Relaxed structures from a DFT study of one impact of a neutral 50 eV Ar atom on bare Cu(111); incident along the normal, on a line that passes 0.71 Å from Cu at the top and 1.90 Å from Cu at the top

They can include metastable forms, forms that only their symmetry keeps from distorting, and reference structures, such as a clean host or a free molecule. Many lattices were held, and may come from another functional. Learned potentials proposed many of the starting structures, and made any amorphous part.

A slab after an impact (155 Cu atoms), relaxed in r2SCAN with the first 31 atoms held:
155
Lattice="13.0813 5.035 0 -10.9011 8.8113 0 0 0 22.2" pbc="T T F"
Cu 0.727 1.259 2
Cu -1.453 2.518 2
Cu 2.907 2.518 2
Cu -3.634 3.776 2
Cu 0.727 3.776 2
Cu 5.087 3.776 2
Cu 9.448 3.776 2
Cu -5.814 5.035 2
Cu -1.454 5.035 2
Cu 2.907 5.035 2
Cu 7.267 5.035 2
Cu 11.628 5.035 2
Cu -3.634 6.294 2
Cu 0.727 6.294 2
Cu 5.087 6.294 2
Cu 9.448 6.294 2
Cu -5.814 7.552 2
Cu -1.454 7.552 2
Cu 2.907 7.552 2
Cu 7.267 7.553 2
Cu -7.994 8.811 2
Cu -3.634 8.811 2
Cu 0.727 8.811 2
Cu 5.087 8.811 2
Cu -5.814 10.07 2
Cu -1.453 10.07 2
Cu 2.907 10.07 2
Cu -3.634 11.329 2
Cu 0.727 11.329 2
Cu 5.087 11.329 2
Cu 2.907 12.587 2
Cu -0.735 1.262 4.085
Cu -2.914 2.513 4.086
Cu 1.452 2.514 4.082
Cu 5.822 2.521 4.084
Cu -0.725 3.782 4.077
Cu 3.636 3.777 4.078
Cu 7.992 3.781 4.084
Cu -2.904 5.029 4.08
Cu 1.457 5.035 4.077
Cu 5.808 5.034 4.08
Cu 10.177 5.034 4.088
Cu -5.08 6.3 4.083
Cu -0.736 6.297 4.076
Cu 3.635 6.301 4.083
Cu 7.992 6.294 4.083
Cu -7.265 7.55 4.08
Cu 1.451 7.547 4.079
Cu -2.908 7.557 4.082
Cu 5.819 7.552 4.085
Cu -9.448 8.813 4.081
Cu -5.092 8.813 4.081
Cu -0.726 8.817 4.086
Cu 3.634 8.812 4.078
Cu 7.991 8.816 4.084
Cu -7.266 10.075 4.079
Cu -2.906 10.065 4.083
Cu 1.452 10.067 4.081
Cu 5.816 10.069 4.079
Cu -0.732 11.329 4.082
Cu 3.632 11.33 4.082
Cu 1.453 12.582 4.083
Cu 2.179 1.259 6.155
Cu -0.004 2.52 6.156
Cu 4.356 2.518 6.157
Cu -2.185 3.78 6.156
Cu 2.182 3.783 6.154
Cu 6.541 3.781 6.152
Cu -4.356 5.039 6.154
Cu -0.001 5.032 6.151
Cu 4.368 5.036 6.162
Cu 8.717 5.037 6.164
Cu 13.078 5.034 6.16
Cu -6.542 6.298 6.156
Cu -2.176 6.304 6.155
Cu 2.174 6.295 6.155
Cu 6.536 6.299 6.165
Cu 10.899 6.29 6.184
Cu -8.72 7.549 6.153
Cu 4.36 7.546 6.163
Cu 8.727 7.545 6.166
Cu -4.355 7.559 6.167
Cu -0.004 7.553 6.155
Cu -6.535 8.819 6.158
Cu -2.191 8.82 6.17
Cu 2.18 8.815 6.155
Cu 6.548 8.817 6.156
Cu -4.361 10.075 6.156
Cu -0.005 10.066 6.168
Cu 4.37 10.062 6.155
Cu -2.174 11.333 6.152
Cu 2.181 11.324 6.158
Cu 0.002 12.589 6.168
Cu 0.723 1.258 8.23
Cu -1.456 2.513 8.241
Cu 2.908 2.519 8.234
Cu -3.631 3.782 8.229
Cu 0.72 3.783 8.231
Cu 5.091 3.784 8.242
Cu 9.464 3.797 8.244
Cu -5.807 5.032 8.231
Cu -1.454 5.047 8.228
Cu 2.905 5.03 8.231
Cu 7.278 5.036 8.24
Cu -3.638 6.304 8.234
Cu 0.725 6.303 8.23
Cu 2.918 7.547 8.232
Cu -5.814 7.564 8.236
Cu -1.459 7.563 8.235
Cu 7.272 7.551 8.235
Cu -8.001 8.81 8.231
Cu 0.714 8.812 8.236
Cu 5.092 8.807 8.235
Cu -5.813 10.076 8.24
Cu 2.906 10.053 8.23
Cu -3.639 11.334 8.218
Cu 0.729 11.333 8.243
Cu 5.09 11.325 8.231
Cu 2.911 12.582 8.228
Cu 11.609 5.028 8.293
Cu 5.101 6.274 8.276
Cu 9.464 6.275 8.306
Cu -3.628 8.838 8.281
Cu -1.475 10.096 8.268
Cu 8.061 3.827 10.237
Cu -0.728 1.281 10.292
Cu 1.446 2.52 10.31
Cu 5.769 2.502 10.305
Cu -2.906 2.557 10.295
Cu -0.724 3.797 10.304
Cu 3.619 3.781 10.306
Cu 1.452 5.044 10.307
Cu -2.91 5.053 10.307
Cu -5.084 6.305 10.31
Cu -0.737 6.309 10.304
Cu 3.646 6.287 10.317
Cu 7.991 6.321 10.304
Cu -7.268 7.549 10.309
Cu 1.457 7.545 10.308
Cu 5.825 7.543 10.327
Cu -2.911 7.579 10.315
Cu -9.455 8.813 10.307
Cu -5.098 8.813 10.343
Cu -0.725 8.824 10.317
Cu 3.641 8.802 10.308
Cu 7.991 8.826 10.309
Cu -7.287 10.064 10.307
Cu 1.464 10.06 10.31
Cu 5.817 10.067 10.306
Cu -0.699 11.336 10.301
Cu 3.639 11.326 10.306
Cu 1.481 12.58 10.297
Cu 5.85 4.992 10.405
Cu -2.913 10.124 10.414
Cu 7.127 2.918 12.158

A slab after an impact (155 Cu atoms), relaxed in PBEsol with the first 31 atoms held:
155
Lattice="13.0813 5.035 0 -10.9011 8.8113 0 0 0 22.2" pbc="T T F"
Cu 0.727 1.259 2
Cu -1.453 2.518 2
Cu 2.907 2.518 2
Cu -3.634 3.776 2
Cu 0.727 3.776 2
Cu 5.087 3.776 2
Cu 9.448 3.776 2
Cu -5.814 5.035 2
Cu -1.454 5.035 2
Cu 2.907 5.035 2
Cu 7.267 5.035 2
Cu 11.628 5.035 2
Cu -3.634 6.294 2
Cu 0.727 6.294 2
Cu 5.087 6.294 2
Cu 9.448 6.294 2
Cu -5.814 7.552 2
Cu -1.454 7.552 2
Cu 2.907 7.552 2
Cu 7.267 7.553 2
Cu -7.994 8.811 2
Cu -3.634 8.811 2
Cu 0.727 8.811 2
Cu 5.087 8.811 2
Cu -5.814 10.07 2
Cu -1.453 10.07 2
Cu 2.907 10.07 2
Cu -3.634 11.329 2
Cu 0.727 11.329 2
Cu 5.087 11.329 2
Cu 2.907 12.587 2
Cu -0.729 1.259 4.065
Cu -2.909 2.516 4.066
Cu 1.456 2.517 4.065
Cu 5.814 2.517 4.066
Cu -0.727 3.775 4.06
Cu 3.637 3.777 4.065
Cu 7.994 3.775 4.067
Cu -2.905 5.037 4.063
Cu 1.454 5.034 4.061
Cu 5.813 5.038 4.065
Cu 10.173 5.034 4.068
Cu -5.087 6.295 4.068
Cu -0.727 6.294 4.061
Cu 3.637 6.292 4.068
Cu 7.991 6.293 4.067
Cu -7.267 7.554 4.062
Cu -2.907 7.555 4.069
Cu 1.453 7.553 4.063
Cu 5.814 7.555 4.068
Cu -9.449 8.811 4.062
Cu -5.084 8.81 4.064
Cu -0.731 8.811 4.07
Cu 3.634 8.81 4.063
Cu 7.996 8.811 4.066
Cu -7.265 10.069 4.063
Cu -2.907 10.071 4.067
Cu 1.451 10.068 4.065
Cu 5.817 10.072 4.062
Cu -0.724 11.328 4.065
Cu 3.633 11.326 4.062
Cu 1.452 12.587 4.064
Cu 2.181 1.258 6.122
Cu -0.002 2.518 6.122
Cu 4.362 2.517 6.126
Cu -2.179 3.777 6.121
Cu 2.183 3.775 6.125
Cu 6.537 3.778 6.117
Cu -4.356 5.038 6.123
Cu 0.002 5.034 6.118
Cu 4.362 5.035 6.135
Cu 8.719 5.034 6.128
Cu 13.076 5.035 6.121
Cu -6.537 6.295 6.123
Cu -2.179 6.297 6.124
Cu 2.179 6.291 6.127
Cu 6.537 6.292 6.133
Cu 10.895 6.292 6.136
Cu 8.719 7.547 6.131
Cu -8.721 7.55 6.115
Cu -4.354 7.562 6.139
Cu -0.003 7.551 6.125
Cu 4.363 7.551 6.134
Cu -6.54 8.813 6.125
Cu -2.183 8.819 6.139
Cu 2.18 8.807 6.123
Cu 6.544 8.813 6.124
Cu -4.36 10.068 6.12
Cu -0.004 10.07 6.136
Cu 4.363 10.066 6.12
Cu -2.176 11.33 6.12
Cu 2.18 11.325 6.122
Cu 0.002 12.588 6.13
Cu 0.731 1.254 8.173
Cu -1.46 2.515 8.184
Cu 2.91 2.517 8.19
Cu -3.635 3.777 8.176
Cu 0.726 3.776 8.185
Cu 5.091 3.778 8.196
Cu 9.467 3.789 8.191
Cu -5.812 5.039 8.181
Cu -1.451 5.043 8.18
Cu 2.909 5.033 8.193
Cu 7.264 5.033 8.187
Cu 11.612 5.033 8.209
Cu -3.629 6.302 8.192
Cu 0.724 6.291 8.185
Cu 5.096 6.278 8.225
Cu 9.449 6.267 8.229
Cu 2.911 7.548 8.189
Cu -5.809 7.557 8.192
Cu -1.456 7.561 8.193
Cu 7.271 7.556 8.186
Cu -7.992 8.807 8.179
Cu -3.631 8.836 8.233
Cu 0.725 8.808 8.189
Cu 5.094 8.804 8.187
Cu -5.813 10.071 8.189
Cu -1.471 10.08 8.218
Cu 2.912 10.06 8.177
Cu -3.63 11.329 8.155
Cu 0.728 11.327 8.191
Cu 5.089 11.325 8.178
Cu 2.911 12.585 8.169
Cu -0.715 1.27 10.206
Cu -2.906 2.538 10.211
Cu 1.451 2.522 10.247
Cu 5.776 2.495 10.213
Cu -0.725 3.781 10.243
Cu 8.059 3.815 10.162
Cu -2.907 5.045 10.244
Cu -0.728 6.3 10.247
Cu 7.979 6.307 10.228
Cu -7.268 7.55 10.246
Cu -9.449 8.809 10.237
Cu 3.639 8.803 10.247
Cu 7.998 8.815 10.245
Cu -7.283 10.059 10.247
Cu 1.459 10.062 10.25
Cu 5.817 10.066 10.242
Cu -0.705 11.322 10.229
Cu 3.641 11.323 10.234
Cu 1.478 12.582 10.209
Cu 3.626 3.774 10.261
Cu 1.452 5.041 10.252
Cu -5.089 6.295 10.253
Cu 3.644 6.28 10.268
Cu 5.815 7.54 10.264
Cu -2.907 7.564 10.264
Cu 1.457 7.552 10.251
Cu -5.09 8.806 10.282
Cu -0.733 8.816 10.265
Cu 5.845 4.988 10.363
Cu -2.922 10.126 10.362
Cu 7.065 2.985 12.068
